Relaxed structures: Fm-3m Au(111) on Pnma YAlO3(110)

6 cells of Au(111) on 1 of YAlO3(110), with [1-21] along [001]; the film is strained by +4.0% and +2.6% in the plane and −4.3% along its normal. The learned potential PET-MAD placed the film on the substrate, for up to three pairs of terminations. DFT then relaxed up to 6 Å on each side of the interface, with the rest of the substrate held and the rest of the film rigid, and the same atoms of each slab alone.

The interface (Al18Au30O54Y18), relaxed in r2SCAN+rVV10:
120
Lattice="5.168 0 0 0 9.0734 0 0 0 44.8" pbc="T T F"
O 2.146 6.541 7.08
O 4.183 4.306 7.318
Y 0.045 6.351 7.29
O 4.309 8.33 7.296
Al 2.788 7.779 8.173
Al 0.048 3.441 8.395
O 1.379 2.341 8.638
Y 0.005 0.426 8.962
Y 2.775 4.698 9.2
O 0.608 4.949 9.166
O 1.109 7.567 9.241
O 2.961 0.229 9.282
O 3.736 6.667 9.276
O 4.057 2.684 9.525
Al 2.515 1.803 10.203
Al 0.07 6.343 10.327
O 1.034 0.924 10.976
O 2.125 3.394 11.146
Y 2.522 8.016 11.152
O 4.142 5.136 11.342
O 1.532 6.013 11.421
O 4.735 7.771 11.462
Y 5.091 3.11 11.611
O 3.626 1.167 11.717
Al 5.161 0.245 12.426
Al 2.582 4.793 12.375
O 1.518 8.413 13.131
Y 0.061 6.433 13.282
O 0.429 1.8 13.415
O 3.65 3.608 13.503
O 1.066 4.398 13.508
O 3.013 6.207 13.596
Y 2.645 1.573 13.73
O 4.102 8.667 13.88
Al 0 3.227 14.582
Al 2.584 7.763 14.582
O 1.066 6.86 15.284
Y 2.523 4.88 15.434
O 2.155 0.247 15.568
O 4.102 2.055 15.656
O 1.518 2.846 15.661
O 4.739 4.654 15.748
Y 5.107 0.02 15.882
O 3.65 7.114 16.032
Al 2.584 1.674 16.735
Al 0 6.211 16.735
O 1.518 5.307 17.436
Y 0.061 3.328 17.587
O 0.429 7.768 17.721
O 3.65 0.502 17.808
O 1.066 1.293 17.813
O 3.013 3.101 17.901
Y 2.645 7.541 18.035
O 4.102 5.562 18.185
Al 0 0.121 18.887
Al 2.584 4.658 18.887
O 1.066 3.755 19.589
Y 2.523 1.775 19.739
O 2.155 6.215 19.873
O 4.102 8.023 19.961
O 1.518 8.814 19.966
O 4.739 1.548 20.053
Y 5.107 5.989 20.187
O 3.65 4.009 20.337
Al 0.008 3.104 21.042
Al 2.583 7.63 21.08
O 1.545 2.192 21.752
Y 0.072 0.24 21.858
O 0.427 4.652 22.01
O 3.634 6.418 22.071
O 1.029 7.288 22.127
Y 2.64 4.402 22.308
O 3.035 9.039 22.299
O 4.141 2.428 22.504
Al 5.107 6.069 23.153
Al 2.653 1.545 23.26
O 1.107 0.682 23.935
O 2.2 3.108 24.185
O 4.064 4.827 24.239
O 1.456 5.739 24.176
Y 2.422 7.732 24.21
O 4.583 7.47 24.315
Y 5.152 2.879 24.539
O 3.791 0.975 24.789
Al 5.143 8.981 25.089
Al 2.416 4.623 25.255
O 1.109 8.104 26.058
O 0.91 4.105 26.166
Y 0.018 6.104 26.204
O 3.023 5.897 26.339
Au 0.698 1.324 28.499
Au 3.287 2.74 28.539
Au 0.652 4.171 28.6
Au 3.137 5.904 28.619
Au 3.313 8.966 28.552
Au 0.658 7.546 28.725
Au 4.083 4.366 30.82
Au 1.451 5.847 30.842
Au 4.188 1.353 30.884
Au 1.577 2.844 30.876
Au 4.042 7.373 30.866
Au 1.596 8.978 30.903
Au 2.4 1.357 33.124
Au 4.984 2.87 33.124
Au 2.4 4.382 33.124
Au 4.984 5.894 33.124
Au 2.4 7.407 33.124
Au 4.984 8.919 33.124
Au 0.67 1.354 35.389
Au 3.254 2.867 35.389
Au 0.67 4.379 35.389
Au 3.254 5.891 35.389
Au 0.67 7.403 35.389
Au 3.254 8.916 35.389
Au 4.108 1.355 37.697
Au 1.524 2.867 37.697
Au 4.108 4.379 37.697
Au 1.524 5.891 37.697
Au 4.108 7.404 37.697
Au 1.524 8.916 37.697

The strained slab of Fm-3m Au(111) alone (Au30), relaxed in r2SCAN+rVV10:
30
Lattice="5.168 0 0 0 9.0734 0 0 0 22.4" pbc="T T F"
Au 0.698 1.364 6.662
Au 3.281 2.877 6.662
Au 0.697 4.389 6.662
Au 3.281 5.901 6.661
Au 0.697 7.414 6.66
Au 3.281 8.925 6.661
Au 4.122 1.365 8.935
Au 1.538 2.878 8.936
Au 4.121 4.39 8.936
Au 1.537 5.903 8.935
Au 4.122 7.414 8.936
Au 1.538 8.926 8.936
Au 2.4 1.366 11.199
Au 4.984 2.878 11.199
Au 2.4 4.391 11.199
Au 4.984 5.903 11.199
Au 2.4 7.415 11.199
Au 4.984 8.927 11.199
Au 0.671 1.363 13.464
Au 3.255 2.875 13.464
Au 0.671 4.388 13.464
Au 3.255 5.9 13.464
Au 0.671 7.412 13.464
Au 3.255 8.924 13.464
Au 4.109 1.363 15.773
Au 1.525 2.876 15.773
Au 4.109 4.388 15.773
Au 1.525 5.9 15.773
Au 4.109 7.412 15.773
Au 1.525 8.924 15.773

The interface (Al18Au30O54Y18), relaxed in r2SCAN+rVV10:
120
Lattice="5.168 0 0 0 9.0734 0 0 0 44.8" pbc="T T F"
O 2.383 8.734 6.872
Y 2.731 1.771 7.086
O 4.943 1.735 7.261
O 3.487 3.882 7.494
Al 5.025 3.294 8.277
Al 2.568 7.864 8.321
O 1.556 2.393 8.886
Y 0.11 0.488 9.093
O 0.455 4.808 9.085
O 3.579 6.697 9.168
O 1.068 7.543 9.223
O 3.066 0.243 9.342
Y 2.64 4.615 9.375
O 4.135 2.613 9.724
Al 5.162 6.291 10.147
Al 2.603 1.785 10.393
O 1.098 0.877 11.043
Y 2.532 7.928 11.216
O 2.157 3.34 11.314
O 4.089 5.165 11.335
O 1.492 5.938 11.368
O 4.741 7.755 11.44
Y 5.124 3.164 11.644
O 3.651 1.126 11.801
Al 2.584 4.784 12.425
Al 5.166 0.235 12.46
O 1.518 8.413 13.16
Y 0.061 6.433 13.31
O 0.429 1.8 13.444
O 3.65 3.608 13.532
O 1.066 4.398 13.537
O 3.013 6.207 13.625
Y 2.645 1.573 13.758
O 4.102 8.667 13.909
Al 0 3.227 14.611
Al 2.584 7.763 14.611
O 1.066 6.86 15.313
Y 2.523 4.88 15.463
O 2.155 0.247 15.597
O 4.102 2.055 15.684
O 1.518 2.846 15.69
O 4.739 4.654 15.777
Y 5.107 0.02 15.911
O 3.65 7.114 16.061
Al 2.584 1.674 16.763
Al 0 6.211 16.763
O 1.518 5.307 17.465
Y 0.061 3.328 17.615
O 0.429 7.768 17.749
O 3.65 0.502 17.837
O 1.066 1.293 17.842
O 3.013 3.101 17.93
Y 2.645 7.541 18.064
O 4.102 5.562 18.214
Al 0 0.121 18.916
Al 2.584 4.658 18.916
O 1.066 3.755 19.618
Y 2.523 1.775 19.768
O 2.155 6.215 19.902
O 4.102 8.023 19.989
O 1.518 8.814 19.994
O 4.739 1.548 20.082
Y 5.107 5.989 20.216
O 3.65 4.009 20.366
Al 0.003 3.111 21.079
Al 2.588 7.645 21.091
O 1.515 2.213 21.729
Y 0.045 0.19 21.893
O 0.43 4.681 22.066
O 3.675 6.498 22.147
O 3.012 0.018 22.221
O 1.09 7.255 22.198
Y 2.628 4.494 22.284
O 4.079 2.466 22.523
Al 2.553 1.572 23.156
Al 0.006 6.125 23.359
O 1.054 0.708 23.832
Y 2.537 7.78 24.123
O 2.052 3.129 24.151
O 4.083 4.897 24.226
O 1.569 5.717 24.395
O 4.708 7.599 24.421
Y 5.016 2.868 24.531
O 3.635 0.916 24.695
Al 2.626 4.539 25.148
Al 0.132 0.025 25.251
O 1.63 8.434 26.042
O 0.343 1.603 26.277
O 3.216 3.518 26.41
Y 2.512 1.382 26.576
Au 1.212 7.941 28.502
Au 3.63 6.53 28.572
Au 0.507 2.28 28.742
Au 3.263 3.76 28.664
Au 0.836 5.12 28.656
Au 3.855 0.16 28.817
Au 2.761 2.03 30.8
Au 0.103 6.692 30.943
Au 0.271 0.596 31.006
Au 0.082 3.665 31.027
Au 2.674 5.108 30.983
Au 2.666 8.06 31
Au 1.861 0.575 33.235
Au 4.445 2.087 33.235
Au 1.861 3.6 33.235
Au 4.445 5.112 33.235
Au 1.861 6.624 33.235
Au 4.445 8.136 33.235
Au 3.59 0.572 35.5
Au 1.006 2.084 35.5
Au 3.59 3.597 35.5
Au 1.006 5.109 35.5
Au 3.59 6.621 35.5
Au 1.006 8.133 35.5
Au 0.152 0.572 37.809
Au 2.737 2.085 37.809
Au 0.152 3.597 37.809
Au 2.737 5.109 37.809
Au 0.152 6.621 37.809
Au 2.737 8.134 37.809
